Relaxed surfaces of Tm3RhGe2 (Pnma)

Miller indices refer to the conventional cell with roughly a = 11.6 Å, b = 4.2 Å, c = 11.1 Å. A slab's termination, or an adsorbate's site, needn't be the most stable one. Unless it was free, the lattice is the bulk crystal's, which may come from another functional.

A (101) slab (16 Ge, 8 Rh and 24 Tm atoms), relaxed in RPBE:
48
Lattice="4.2001 0 0 0 16.1781 0 0 0 31.0737" pbc="T T F"
Tm 1.05 4.467 7.793
Tm 3.15 1.121 8.275
Ge 3.15 6.274 9.056
Tm 1.05 8.293 9.098
Ge 3.15 14.575 9.149
Rh 3.15 3.698 9.393
Ge 1.05 2.195 9.891
Ge 3.15 10.204 9.923
Tm 1.05 12.319 9.993
Tm 1.05 5.036 11.002
Tm 1.05 15.593 11.072
Rh 1.05 9.599 11.467
Rh 3.15 13.727 11.49
Tm 3.15 2.177 12.052
Tm 3.15 7.822 12.104
Tm 3.15 11.081 12.857
Ge 1.05 13.175 12.983
Ge 3.15 5.017 13.109
Rh 1.05 3.487 13.615
Ge 1.05 0.924 13.988
Ge 1.05 9.069 14.02
Tm 3.15 14.965 14.093
Tm 1.05 6.019 14.945
Tm 3.15 2.873 15.358
Tm 1.05 12.059 15.716
Tm 3.15 8.914 16.128
Tm 1.05 16.145 16.98
Ge 3.15 5.863 17.054
Ge 3.15 14.008 17.086
Rh 3.15 11.445 17.459
Ge 1.05 9.915 17.964
Ge 3.15 1.757 18.091
Tm 1.05 3.851 18.216
Tm 1.05 7.11 18.97
Tm 1.05 12.756 19.021
Rh 1.05 1.205 19.584
Rh 3.15 5.333 19.607
Tm 3.15 15.518 20.002
Tm 3.15 9.897 20.072
Tm 3.15 2.613 21.081
Ge 1.05 4.729 21.151
Ge 3.15 12.737 21.182
Rh 1.05 11.235 21.681
Ge 1.05 0.357 21.925
Tm 3.15 6.639 21.976
Ge 1.05 8.658 22.017
Tm 1.05 13.811 22.799
Tm 3.15 10.465 23.281

A (101) slab with O added as an adsorbate (32 Ge, 1 O, 16 Rh and 48 Tm atoms), relaxed in RPBE with the first 48 atoms held:
97
Lattice="8.4001 0 0 0 16.1781 0 0 0 31.0737" pbc="T T F"
Tm 1.05 4.467 6.543
Tm 5.25 4.467 6.543
Tm 3.15 1.121 7.025
Tm 7.35 1.121 7.025
Ge 3.15 6.274 7.806
Ge 7.35 6.274 7.806
Tm 1.05 8.293 7.848
Tm 5.25 8.293 7.848
Ge 3.15 14.575 7.899
Ge 7.35 14.575 7.899
Rh 3.15 3.698 8.143
Rh 7.35 3.698 8.143
Ge 1.05 2.195 8.641
Ge 5.25 2.195 8.641
Ge 3.15 10.204 8.673
Ge 7.35 10.204 8.673
Tm 1.05 12.319 8.743
Tm 5.25 12.319 8.743
Tm 1.05 5.036 9.752
Tm 5.25 5.036 9.752
Tm 1.05 15.593 9.822
Tm 5.25 15.593 9.822
Rh 1.05 9.599 10.217
Rh 5.25 9.599 10.217
Rh 3.15 13.727 10.24
Rh 7.35 13.727 10.24
Tm 3.15 2.177 10.802
Tm 7.35 2.177 10.802
Tm 3.15 7.822 10.854
Tm 7.35 7.822 10.854
Tm 3.15 11.081 11.607
Tm 7.35 11.081 11.607
Ge 1.05 13.175 11.733
Ge 5.25 13.175 11.733
Ge 3.15 5.017 11.859
Ge 7.35 5.017 11.859
Rh 1.05 3.487 12.365
Rh 5.25 3.487 12.365
Ge 1.05 0.924 12.738
Ge 5.25 0.924 12.738
Ge 1.05 9.069 12.77
Ge 5.25 9.069 12.77
Tm 3.15 14.965 12.843
Tm 7.35 14.965 12.843
Tm 1.05 6.019 13.695
Tm 5.25 6.019 13.695
Tm 3.15 2.873 14.108
Tm 7.35 2.873 14.108
Tm 1.1 12.046 14.462
Tm 5.2 12.046 14.462
Tm 3.15 8.927 14.879
Tm 7.35 8.9 14.878
Tm 1.049 16.146 15.738
Tm 5.251 16.146 15.738
Ge 3.15 5.85 15.804
Ge 7.35 5.845 15.807
Ge 3.15 14.007 15.837
Ge 7.35 14.004 15.772
Rh 7.35 11.437 16.159
Rh 3.15 11.45 16.27
Ge 1.046 9.904 16.712
Ge 5.254 9.904 16.712
Ge 3.15 1.747 16.85
Ge 7.35 1.752 16.857
Tm 1.048 3.844 16.982
Tm 5.252 3.844 16.982
Tm 1.05 7.1 17.719
Tm 5.25 7.1 17.719
Tm 0.941 12.764 17.747
Tm 5.359 12.764 17.747
Rh 1.035 1.172 18.352
Rh 5.265 1.172 18.352
Rh 3.15 5.335 18.365
Rh 7.35 5.346 18.375
Tm 3.15 15.475 18.702
Tm 3.15 9.808 18.838
Tm 7.35 9.891 18.804
Tm 7.35 15.52 18.828
Ge 3.15 12.609 19.595
Tm 3.15 2.608 19.819
Tm 7.35 2.594 19.849
Ge 1.043 4.72 19.908
Ge 5.257 4.72 19.908
Ge 7.35 12.76 20.08
Rh 1.048 11.237 20.397
Rh 5.252 11.237 20.397
Ge 1.138 0.305 20.693
Ge 5.162 0.305 20.693
Tm 3.15 6.623 20.746
Tm 7.35 6.656 20.748
Ge 1.071 8.683 20.813
Ge 5.23 8.683 20.813
Tm 1.375 13.725 21.63
Tm 4.925 13.725 21.63
Tm 7.35 10.422 22.007
Tm 3.15 10.851 22.099
O 3.15 12.974 22.661

A (101) slab with O added as an adsorbate (32 Ge, 1 O, 16 Rh and 48 Tm atoms), relaxed in RPBE with the first 48 atoms held:
97
Lattice="8.4001 0 0 0 16.1781 0 0 0 31.0737" pbc="T T F"
Tm 1.05 4.467 6.543
Tm 5.25 4.467 6.543
Tm 3.15 1.121 7.025
Tm 7.35 1.121 7.025
Ge 3.15 6.274 7.806
Ge 7.35 6.274 7.806
Tm 1.05 8.293 7.848
Tm 5.25 8.293 7.848
Ge 3.15 14.575 7.899
Ge 7.35 14.575 7.899
Rh 3.15 3.698 8.143
Rh 7.35 3.698 8.143
Ge 1.05 2.195 8.641
Ge 5.25 2.195 8.641
Ge 3.15 10.204 8.673
Ge 7.35 10.204 8.673
Tm 1.05 12.319 8.743
Tm 5.25 12.319 8.743
Tm 1.05 5.036 9.752
Tm 5.25 5.036 9.752
Tm 1.05 15.593 9.822
Tm 5.25 15.593 9.822
Rh 1.05 9.599 10.217
Rh 5.25 9.599 10.217
Rh 3.15 13.727 10.24
Rh 7.35 13.727 10.24
Tm 3.15 2.177 10.802
Tm 7.35 2.177 10.802
Tm 3.15 7.822 10.854
Tm 7.35 7.822 10.854
Tm 3.15 11.081 11.607
Tm 7.35 11.081 11.607
Ge 1.05 13.175 11.733
Ge 5.25 13.175 11.733
Ge 3.15 5.017 11.859
Ge 7.35 5.017 11.859
Rh 1.05 3.487 12.365
Rh 5.25 3.487 12.365
Ge 1.05 0.924 12.738
Ge 5.25 0.924 12.738
Ge 1.05 9.069 12.77
Ge 5.25 9.069 12.77
Tm 3.15 14.965 12.843
Tm 7.35 14.965 12.843
Tm 1.05 6.019 13.695
Tm 5.25 6.019 13.695
Tm 3.15 2.873 14.108
Tm 7.35 2.873 14.108
Tm 1.05 12.035 14.464
Tm 5.25 12.055 14.454
Tm 3.126 8.908 14.876
Tm 7.374 8.908 14.876
Tm 1.05 16.147 15.74
Tm 5.25 16.162 15.721
Ge 3.135 5.843 15.803
Ge 7.365 5.842 15.803
Ge 3.169 14.01 15.818
Ge 7.331 14.01 15.818
Rh 3.144 11.449 16.214
Rh 7.356 11.449 16.214
Ge 5.25 9.903 16.644
Ge 1.05 9.92 16.759
Ge 3.107 1.755 16.856
Ge 7.393 1.755 16.856
Tm 5.25 3.837 16.968
Tm 1.05 3.862 17.003
Tm 5.251 7.066 17.611
Tm 1.05 12.833 17.699
Tm 1.05 7.143 17.772
Tm 5.25 12.744 17.768
Rh 5.25 1.254 18.278
Rh 1.05 1.124 18.429
Rh 3.152 5.357 18.375
Rh 7.349 5.356 18.375
Tm 3.325 9.856 18.831
Tm 7.175 9.856 18.832
Tm 3.216 15.52 18.764
Tm 7.284 15.52 18.763
Tm 3.124 2.618 19.834
Tm 7.376 2.619 19.835
Ge 5.25 4.713 19.88
Ge 1.05 4.77 19.943
Rh 1.05 11.182 19.947
Ge 3.177 12.705 19.921
Ge 7.323 12.705 19.921
Ge 1.05 8.664 20.614
Rh 5.25 11.265 20.57
Ge 1.05 0.21 20.727
Ge 5.25 0.455 20.675
Tm 3.197 6.667 20.745
Tm 7.303 6.667 20.744
Ge 5.25 8.782 21.099
Tm 5.25 13.887 21.464
Tm 1.05 13.539 21.662
Tm 2.774 10.61 22.072
Tm 7.726 10.611 22.073
O 1.05 11.759 22.92

A (101) slab (32 Ge, 16 Rh and 48 Tm atoms), relaxed in RPBE with the first 48 atoms held:
96
Lattice="8.4001 0 0 0 16.1781 0 0 0 31.0737" pbc="T T F"
Tm 1.05 4.467 6.543
Tm 5.25 4.467 6.543
Tm 3.15 1.121 7.025
Tm 7.35 1.121 7.025
Ge 3.15 6.274 7.806
Ge 7.35 6.274 7.806
Tm 1.05 8.293 7.848
Tm 5.25 8.293 7.848
Ge 3.15 14.575 7.899
Ge 7.35 14.575 7.899
Rh 3.15 3.698 8.143
Rh 7.35 3.698 8.143
Ge 1.05 2.195 8.641
Ge 5.25 2.195 8.641
Ge 3.15 10.204 8.673
Ge 7.35 10.204 8.673
Tm 1.05 12.319 8.743
Tm 5.25 12.319 8.743
Tm 1.05 5.036 9.752
Tm 5.25 5.036 9.752
Tm 1.05 15.593 9.822
Tm 5.25 15.593 9.822
Rh 1.05 9.599 10.217
Rh 5.25 9.599 10.217
Rh 3.15 13.727 10.24
Rh 7.35 13.727 10.24
Tm 3.15 2.177 10.802
Tm 7.35 2.177 10.802
Tm 3.15 7.822 10.854
Tm 7.35 7.822 10.854
Tm 3.15 11.081 11.607
Tm 7.35 11.081 11.607
Ge 1.05 13.175 11.733
Ge 5.25 13.175 11.733
Ge 3.15 5.017 11.859
Ge 7.35 5.017 11.859
Rh 1.05 3.487 12.365
Rh 5.25 3.487 12.365
Ge 1.05 0.924 12.738
Ge 5.25 0.924 12.738
Ge 1.05 9.069 12.77
Ge 5.25 9.069 12.77
Tm 3.15 14.965 12.843
Tm 7.35 14.965 12.843
Tm 1.05 6.019 13.695
Tm 5.25 6.019 13.695
Tm 3.15 2.873 14.108
Tm 7.35 2.873 14.108
Tm 1.051 12.053 14.466
Tm 5.249 12.053 14.466
Tm 3.15 8.911 14.878
Tm 7.35 8.908 14.881
Tm 1.051 16.143 15.733
Tm 5.249 16.143 15.733
Ge 3.15 5.853 15.801
Ge 7.35 5.856 15.802
Ge 3.15 14.004 15.836
Ge 7.35 14.004 15.834
Rh 3.15 11.443 16.211
Rh 7.35 11.443 16.208
Ge 1.05 9.909 16.711
Ge 5.25 9.909 16.711
Ge 3.15 1.751 16.841
Ge 7.35 1.751 16.842
Tm 1.049 3.846 16.971
Tm 5.251 3.846 16.971
Tm 1.052 7.1 17.719
Tm 5.248 7.1 17.719
Tm 1.048 12.747 17.77
Tm 5.253 12.747 17.77
Rh 1.05 1.203 18.334
Rh 5.25 1.203 18.334
Rh 3.15 5.329 18.359
Rh 7.35 5.332 18.359
Tm 3.15 15.514 18.749
Tm 3.15 9.889 18.82
Tm 7.35 9.892 18.818
Tm 7.35 15.516 18.752
Tm 3.15 2.611 19.829
Tm 7.35 2.609 19.834
Ge 1.049 4.725 19.908
Ge 5.251 4.725 19.908
Ge 3.15 12.73 19.928
Ge 7.35 12.733 19.939
Rh 1.05 11.228 20.423
Rh 5.25 11.228 20.423
Ge 1.052 0.357 20.682
Ge 5.248 0.357 20.682
Tm 3.15 6.629 20.728
Tm 7.35 6.631 20.729
Ge 1.051 8.657 20.777
Ge 5.25 8.657 20.777
Tm 1.055 13.812 21.546
Tm 5.245 13.812 21.546
Tm 3.15 10.481 22.033
Tm 7.35 10.468 22.03

A (101) slab with O2H added as an adsorbate (32 Ge, 1 H, 2 O, 16 Rh and 48 Tm atoms), relaxed in RPBE with the first 48 atoms held:
99
Lattice="8.4001 0 0 0 16.1781 0 0 0 31.0737" pbc="T T F"
Tm 1.05 4.467 6.543
Tm 5.25 4.467 6.543
Tm 3.15 1.121 7.025
Tm 7.35 1.121 7.025
Ge 3.15 6.274 7.806
Ge 7.35 6.274 7.806
Tm 1.05 8.293 7.848
Tm 5.25 8.293 7.848
Ge 3.15 14.575 7.899
Ge 7.35 14.575 7.899
Rh 3.15 3.698 8.143
Rh 7.35 3.698 8.143
Ge 1.05 2.195 8.641
Ge 5.25 2.195 8.641
Ge 3.15 10.204 8.673
Ge 7.35 10.204 8.673
Tm 1.05 12.319 8.743
Tm 5.25 12.319 8.743
Tm 1.05 5.036 9.752
Tm 5.25 5.036 9.752
Tm 1.05 15.593 9.822
Tm 5.25 15.593 9.822
Rh 1.05 9.599 10.217
Rh 5.25 9.599 10.217
Rh 3.15 13.727 10.24
Rh 7.35 13.727 10.24
Tm 3.15 2.177 10.802
Tm 7.35 2.177 10.802
Tm 3.15 7.822 10.854
Tm 7.35 7.822 10.854
Tm 3.15 11.081 11.607
Tm 7.35 11.081 11.607
Ge 1.05 13.175 11.733
Ge 5.25 13.175 11.733
Ge 3.15 5.017 11.859
Ge 7.35 5.017 11.859
Rh 1.05 3.487 12.365
Rh 5.25 3.487 12.365
Ge 1.05 0.924 12.738
Ge 5.25 0.924 12.738
Ge 1.05 9.069 12.77
Ge 5.25 9.069 12.77
Tm 3.15 14.965 12.843
Tm 7.35 14.965 12.843
Tm 1.05 6.019 13.695
Tm 5.25 6.019 13.695
Tm 3.15 2.873 14.108
Tm 7.35 2.873 14.108
Tm 1.041 12.06 14.463
Tm 5.258 12.059 14.462
Tm 3.15 8.899 14.867
Tm 7.35 8.909 14.869
Tm 1.047 16.147 15.739
Tm 5.252 16.148 15.739
Ge 3.15 5.854 15.813
Ge 7.35 5.861 15.805
Ge 3.15 14.011 15.84
Ge 7.349 14.014 15.849
Rh 3.15 11.456 16.19
Rh 7.35 11.459 16.21
Ge 1.062 9.913 16.675
Ge 5.237 9.913 16.676
Ge 3.15 1.741 16.843
Ge 7.349 1.76 16.849
Tm 1.065 3.852 16.98
Tm 5.233 3.853 16.981
Tm 1.058 7.105 17.734
Tm 5.242 7.108 17.739
Tm 1.07 12.742 17.78
Tm 5.227 12.741 17.779
Rh 1.053 1.205 18.344
Rh 5.245 1.206 18.347
Rh 3.152 5.346 18.38
Rh 7.348 5.32 18.357
Tm 7.347 15.511 18.743
Tm 3.152 9.914 18.808
Tm 7.351 9.907 18.752
Tm 3.15 15.511 18.775
Tm 3.148 2.61 19.837
Tm 7.35 2.622 19.835
Ge 1.065 4.735 19.91
Ge 5.232 4.737 19.919
Ge 7.345 12.689 19.897
Ge 3.15 12.693 20.031
Rh 1.04 11.223 20.454
Rh 5.253 11.218 20.469
Ge 1.009 8.636 20.59
Ge 5.298 8.631 20.593
Ge 1.033 0.352 20.686
Ge 5.264 0.353 20.689
Tm 7.353 6.614 20.721
Tm 3.143 6.654 20.918
Tm 0.997 13.804 21.54
Tm 5.298 13.805 21.544
Tm 7.351 10.408 21.991
Tm 3.133 10.141 22.138
O 3.19 7.049 23.317
O 3.215 8.539 23.536
H 3.985 6.792 23.822

A (101) slab (8 Ge, 4 Rh and 12 Tm atoms), relaxed in RPBE:
24
Lattice="4.2001 0 0 0 16.1781 0 0 0 22.9906" pbc="T T F"
Tm 1.05 4.434 7.773
Tm 3.15 1.073 8.292
Ge 3.15 6.269 9.047
Tm 1.05 8.313 9.046
Ge 3.15 14.512 9.173
Rh 3.15 3.694 9.378
Ge 1.05 2.178 9.86
Ge 3.15 10.201 9.889
Tm 1.05 12.298 10.045
Tm 1.05 5.008 10.978
Tm 1.05 15.559 11.038
Rh 1.05 9.638 11.434
Rh 3.15 13.695 11.556
Tm 3.15 2.147 12.013
Tm 3.15 7.774 11.953
Tm 3.15 11.035 12.946
Ge 3.15 4.977 13.131
Ge 1.05 13.132 13.101
Rh 1.05 3.461 13.612
Ge 1.05 8.821 13.818
Ge 1.05 0.886 13.944
Tm 3.15 15.02 13.945
Tm 1.05 6.082 14.699
Tm 3.15 2.72 15.218

A (101) slab with N added as an adsorbate (16 Ge, 1 N, 8 Rh and 24 Tm atoms), relaxed in RPBE with the first 26 atoms held:
49
Lattice="8.4001 0 0 0 16.1781 0 0 0 22.9906" pbc="T T F"
Tm 1.05 4.434 6.523
Tm 5.25 4.434 6.523
Tm 3.15 1.073 7.042
Tm 7.35 1.073 7.042
Ge 3.15 6.269 7.797
Ge 7.35 6.269 7.797
Tm 1.05 8.313 7.796
Tm 5.25 8.313 7.796
Ge 3.15 14.512 7.923
Ge 7.35 14.512 7.923
Rh 3.15 3.694 8.128
Rh 7.35 3.694 8.128
Ge 1.05 2.178 8.61
Ge 5.25 2.178 8.61
Ge 3.15 10.201 8.639
Ge 7.35 10.201 8.639
Tm 1.05 12.298 8.795
Tm 5.25 12.298 8.795
Tm 1.05 5.008 9.728
Tm 5.25 5.008 9.728
Tm 1.05 15.559 9.788
Tm 5.25 15.559 9.788
Rh 1.05 9.638 10.184
Rh 5.25 9.638 10.184
Rh 3.15 13.695 10.306
Rh 7.35 13.695 10.306
Tm 3.15 2.173 10.731
Tm 7.35 7.765 10.684
Tm 7.35 2.079 10.804
Tm 3.15 7.769 10.752
Ge 7.35 4.845 11.641
Tm 3.15 11.027 11.703
Tm 7.35 11.049 11.678
Ge 1.057 13.129 11.852
Ge 5.243 13.129 11.852
Ge 3.15 5.002 12.006
Rh 1.074 3.469 12.351
Rh 5.226 3.469 12.351
Ge 0.998 8.797 12.56
Ge 5.302 8.797 12.56
Ge 1.045 0.908 12.689
Ge 5.255 0.908 12.689
Tm 3.15 15.028 12.709
Tm 7.35 15.011 12.706
Tm 0.729 6.028 13.625
Tm 5.571 6.028 13.625
Tm 3.15 2.66 13.936
Tm 7.35 3.184 14.115
N 7.35 5.289 14.58

A (101) slab with N added as an adsorbate (16 Ge, 1 N, 8 Rh and 24 Tm atoms), relaxed in RPBE with the first 26 atoms held:
49
Lattice="8.4001 0 0 0 16.1781 0 0 0 22.9906" pbc="T T F"
Tm 1.05 4.434 6.523
Tm 5.25 4.434 6.523
Tm 3.15 1.073 7.042
Tm 7.35 1.073 7.042
Ge 3.15 6.269 7.797
Ge 7.35 6.269 7.797
Tm 1.05 8.313 7.796
Tm 5.25 8.313 7.796
Ge 3.15 14.512 7.923
Ge 7.35 14.512 7.923
Rh 3.15 3.694 8.128
Rh 7.35 3.694 8.128
Ge 1.05 2.178 8.61
Ge 5.25 2.178 8.61
Ge 3.15 10.201 8.639
Ge 7.35 10.201 8.639
Tm 1.05 12.298 8.795
Tm 5.25 12.298 8.795
Tm 1.05 5.008 9.728
Tm 5.25 5.008 9.728
Tm 1.05 15.559 9.788
Tm 5.25 15.559 9.788
Rh 1.05 9.638 10.184
Rh 5.25 9.638 10.184
Rh 3.15 13.695 10.306
Rh 7.35 13.695 10.306
Tm 3.174 7.776 10.724
Tm 7.326 7.776 10.724
Tm 3.208 2.174 10.774
Tm 7.292 2.174 10.774
Tm 3.134 11.047 11.691
Tm 7.366 11.047 11.691
Ge 5.25 13.125 11.847
Ge 3.183 4.963 11.885
Ge 7.317 4.963 11.885
Ge 1.05 13.16 11.88
Rh 1.05 3.502 12.165
Rh 5.25 3.5 12.494
Ge 1.05 0.914 12.572
Ge 1.05 8.761 12.56
Ge 5.25 8.867 12.584
Tm 3.175 15.043 12.705
Tm 7.325 15.043 12.705
Ge 5.25 0.969 12.83
Tm 5.25 6.116 13.434
Tm 1.05 5.899 13.646
Tm 2.863 2.828 14.113
Tm 7.637 2.828 14.113
N 1.05 3.957 14.623

A (101) slab (16 Ge, 8 Rh and 24 Tm atoms), relaxed in RPBE with the first 26 atoms held:
48
Lattice="8.4001 0 0 0 16.1781 0 0 0 22.9906" pbc="T T F"
Tm 1.05 4.434 6.523
Tm 5.25 4.434 6.523
Tm 3.15 1.073 7.042
Tm 7.35 1.073 7.042
Ge 3.15 6.269 7.797
Ge 7.35 6.269 7.797
Tm 1.05 8.313 7.796
Tm 5.25 8.313 7.796
Ge 3.15 14.512 7.923
Ge 7.35 14.512 7.923
Rh 3.15 3.694 8.128
Rh 7.35 3.694 8.128
Ge 1.05 2.178 8.61
Ge 5.25 2.178 8.61
Ge 3.15 10.201 8.639
Ge 7.35 10.201 8.639
Tm 1.05 12.298 8.795
Tm 5.25 12.298 8.795
Tm 1.05 5.008 9.728
Tm 5.25 5.008 9.728
Tm 1.05 15.559 9.788
Tm 5.25 15.559 9.788
Rh 1.05 9.638 10.184
Rh 5.25 9.638 10.184
Rh 3.15 13.695 10.306
Rh 7.35 13.695 10.306
Tm 3.15 7.774 10.706
Tm 7.35 7.772 10.709
Tm 3.15 2.149 10.765
Tm 7.35 2.147 10.767
Tm 3.15 11.041 11.694
Tm 7.35 11.042 11.691
Ge 3.15 4.982 11.885
Ge 7.35 4.982 11.882
Ge 1.051 13.138 11.861
Ge 5.249 13.138 11.861
Rh 1.05 3.468 12.357
Rh 5.251 3.468 12.357
Ge 1.05 8.821 12.569
Ge 5.251 8.821 12.569
Ge 1.051 0.901 12.711
Ge 5.249 0.901 12.711
Tm 3.15 15.028 12.695
Tm 7.35 15.026 12.697
Tm 1.05 6.083 13.456
Tm 5.25 6.083 13.456
Tm 3.15 2.745 13.974
Tm 7.35 2.751 13.976

A (101) slab (16 Ge, 8 Rh and 24 Tm atoms, net moment 0.2 μB), relaxed in r2SCAN:
48
Lattice="4.1408 0 0 0 15.9234 0 0 0 30.8042" pbc="T T F"
Tm 1.035 4.374 7.804
Tm 3.106 1.099 8.239
Ge 3.106 6.157 9.041
Tm 1.035 8.154 9.051
Ge 3.106 14.353 9.137
Rh 3.106 3.621 9.383
Ge 1.035 2.129 9.851
Ge 3.106 10.032 9.885
Tm 1.035 12.113 9.922
Tm 1.035 4.927 10.947
Tm 1.035 15.316 11.019
Rh 1.035 9.418 11.392
Rh 3.106 13.482 11.428
Tm 3.106 2.107 11.979
Tm 3.106 7.672 12.01
Tm 3.106 10.861 12.769
Ge 1.035 12.917 12.891
Ge 3.106 4.907 13.01
Rh 1.035 3.392 13.516
Ge 1.035 0.862 13.876
Ge 1.035 8.876 13.911
Tm 3.106 14.678 13.986
Tm 1.035 5.882 14.822
Tm 3.106 2.794 15.223
Tm 1.035 11.808 15.581
Tm 3.106 8.72 15.982
Tm 1.035 15.848 16.819
Ge 3.106 5.726 16.893
Ge 3.106 13.74 16.929
Rh 3.106 11.209 17.288
Ge 1.035 9.695 17.794
Ge 3.106 1.685 17.914
Tm 1.035 3.741 18.035
Tm 1.035 6.93 18.794
Tm 1.035 12.495 18.826
Rh 1.035 1.12 19.376
Rh 3.106 5.184 19.412
Tm 3.106 15.209 19.785
Tm 3.106 9.675 19.857
Tm 3.106 2.489 20.882
Ge 1.035 4.57 20.919
Ge 3.106 12.473 20.953
Rh 1.035 10.981 21.421
Ge 1.035 0.249 21.668
Tm 3.106 6.448 21.753
Ge 1.035 8.445 21.763
Tm 1.035 13.503 22.565
Tm 3.106 10.228 23

A (013) slab (32 Ge, 16 Rh and 48 Tm atoms, net moment 5.6 μB), relaxed in r2SCAN:
96
Lattice="11.4908 0 0 0 16.6083 0 0 0 24.9644" pbc="T T F"
Ge 7.902 1.979 7.82
Ge 9.335 10.284 7.82
Ge 5.754 7.242 7.863
Ge 11.482 15.546 7.863
Rh 1.458 4.339 8.092
Tm 6.302 4.39 8.106
Tm 8.71 7.263 8.06
Rh 4.288 12.643 8.092
Tm 10.934 12.695 8.106
Tm 8.526 15.567 8.06
Tm 1.249 1.659 8.193
Tm 4.496 9.963 8.193
Rh 10.037 1.013 8.624
Ge 0.045 6.359 8.605
Rh 7.199 9.318 8.624
Ge 5.7 14.663 8.605
Tm 10.05 3.868 8.68
Tm 7.186 12.172 8.68
Tm 3.226 6.291 8.822
Tm 2.519 14.595 8.822
Tm 5.311 0.898 8.861
Tm 0.434 9.202 8.861
Ge 3.621 3.245 8.952
Ge 2.124 11.549 8.952
Ge 7.887 4.913 10.419
Ge 9.349 13.217 10.419
Rh 1.457 7.318 10.649
Rh 4.289 15.623 10.649
Ge 11.401 1.885 10.678
Ge 5.835 10.189 10.678
Tm 8.406 1.8 10.807
Tm 1.356 4.428 10.768
Tm 6.344 7.368 10.752
Tm 8.83 10.105 10.807
Tm 4.39 12.732 10.768
Tm 10.892 15.672 10.752
Tm 10.113 6.823 11.327
Tm 7.124 15.128 11.327
Tm 5.124 3.901 11.449
Tm 0.621 12.205 11.449
Tm 2.639 1.076 11.463
Rh 9.991 3.95 11.482
Tm 3.106 9.381 11.463
Rh 7.245 12.254 11.482
Ge 5.692 1.023 11.656
Ge 0.054 9.327 11.656
Ge 3.555 6.36 11.838
Ge 2.191 14.664 11.838
Ge 7.936 8.004 13.127
Ge 9.3 16.308 13.127
Ge 11.437 5.037 13.308
Ge 5.799 13.341 13.308
Rh 4.245 2.11 13.482
Tm 10.87 2.159 13.516
Tm 8.384 4.984 13.501
Rh 1.5 10.414 13.482
Tm 6.366 10.463 13.516
Tm 8.852 13.288 13.501
Tm 1.378 7.541 13.638
Tm 4.367 15.845 13.638
Tm 7.101 1.632 14.196
Tm 2.66 4.259 14.157
Tm 5.147 6.996 14.212
Tm 10.135 9.936 14.196
Tm 3.085 12.564 14.157
Tm 0.599 15.3 14.212
Ge 5.656 4.175 14.286
Rh 10.034 7.046 14.315
Ge 0.09 12.479 14.286
Rh 7.202 15.35 14.315
Ge 2.142 1.147 14.545
Ge 3.603 9.451 14.545
Ge 9.366 2.815 16.012
Ge 7.87 11.119 16.012
Tm 11.056 5.162 16.104
Tm 8.265 8.073 16.142
Tm 6.18 13.466 16.104
Tm 8.971 16.378 16.142
Tm 4.305 2.192 16.284
Rh 4.292 5.046 16.341
Tm 1.441 10.496 16.284
Rh 1.453 13.351 16.341
Ge 11.445 8.005 16.36
Ge 5.791 16.31 16.36
Tm 6.994 4.401 16.771
Tm 10.242 12.705 16.771
Tm 0.557 1.669 16.859
Rh 7.203 1.721 16.872
Tm 2.781 7.101 16.904
Tm 5.189 9.974 16.859
Rh 10.033 10.025 16.872
Tm 2.964 15.405 16.904
Ge 2.156 4.08 17.145
Ge 5.737 7.122 17.102
Ge 3.589 12.385 17.145
Ge 0.008 15.426 17.102

A (112) slab (32 Ge, 16 Rh and 48 Tm atoms, net moment 3.5 μB), relaxed in r2SCAN:
96
Lattice="12.2141 0 0 -2.8077 13.4989 0 0 0 28.4899" pbc="T T F"
Tm 7.143 1.766 7.991
Ge 6.996 4.667 8.213
Tm 6.535 12.164 8.187
Rh 4.985 3.143 8.415
Rh 8.952 13.153 8.518
Tm 4.269 5.859 8.808
Ge 9.977 1.342 8.932
Ge 2.249 7.926 9.059
Ge 3.635 12.412 9.121
Tm 7.706 7.155 9.417
Tm 4.717 9.399 9.415
Tm 1.18 10.578 9.467
Tm 4.201 0.775 9.701
Ge 7.549 9.941 9.739
Ge -1.119 12.386 9.694
Ge 2.837 3.409 9.772
Tm 9.424 4.036 9.788
Tm 0.593 1.69 9.936
Tm 0.939 5.63 10.278
Rh 0.137 8.247 10.562
Rh 5.6 11.567 10.667
Ge 10.37 6.604 10.793
Tm 5.837 3.81 10.872
Tm 10.167 9.727 11.045
Tm 8.264 12.684 11.016
Tm 7.796 0.813 11.181
Ge 5.559 6.964 11.256
Rh 10.468 2.051 11.418
Rh 3.583 5.331 11.442
Tm 2.835 8.105 12.013
Tm 3.316 11.644 12.244
Ge 8.382 3.407 12.331
Ge 0.791 10.102 12.262
Ge 4.965 1.039 12.43
Tm 6.387 9.477 12.479
Tm -0.437 12.792 12.478
Tm 2.784 2.984 12.776
Tm 8.238 6.271 12.845
Ge 0.212 1.229 12.905
Tm 11.299 4.121 13
Ge 1.566 5.617 13.118
Ge 6.18 12.321 13.1
Tm -0.506 7.703 13.339
Rh -1.305 10.469 13.714
Rh 6.906 0.201 13.845
Ge 8.945 8.885 13.933
Tm 4.473 6.04 13.988
Tm 9.676 1.475 14.141
Tm 6.329 3.013 14.349
Tm 8.725 11.948 14.502
Rh 9.1 4.288 14.645
Ge 4.253 9.103 14.557
Rh 2.288 7.519 14.776
Tm 1.489 10.284 15.151
Ge 7.018 5.667 15.39
Ge -0.582 12.371 15.372
Tm 4.707 0.368 15.49
Ge 3.579 3.26 15.585
Tm 4.96 11.716 15.645
Tm 1.007 1.505 15.714
Tm 1.421 5.196 16.012
Tm 6.81 8.51 16.011
Ge 11.04 3.45 16.06
Ge 7.623 1.082 16.159
Tm 9.881 6.344 16.246
Ge 0.192 7.885 16.228
Tm -1.852 9.883 16.477
Rh -2.599 12.657 17.048
Rh 5.537 2.438 17.072
Ge 7.639 11.023 17.234
Tm 8.209 3.676 17.309
Tm 3.031 8.26 17.445
Tm 4.934 5.303 17.474
Tm 10.169 0.679 17.618
Ge 2.827 11.383 17.696
Rh 7.597 6.421 17.823
Rh 0.847 9.74 17.928
Tm 0.045 12.358 18.212
Tm 3.198 2.799 18.554
Tm 6.581 0.452 18.702
Ge 0.954 1.08 18.718
Tm -0.41 3.714 18.789
Ge 2.102 5.602 18.795
Ge 5.648 8.047 18.751
Tm -0.196 7.409 19.023
Tm 8.481 8.589 19.075
Tm 5.492 10.833 19.072
Ge 9.562 5.575 19.369
Ge -1.266 10.061 19.431
Ge 6.028 3.147 19.558
Tm 8.928 12.129 19.682
Rh 4.246 4.834 19.972
Rh 11.02 1.346 20.075
Tm 6.663 5.824 20.303
Ge 6.201 13.321 20.277
Tm 8.862 2.723 20.499
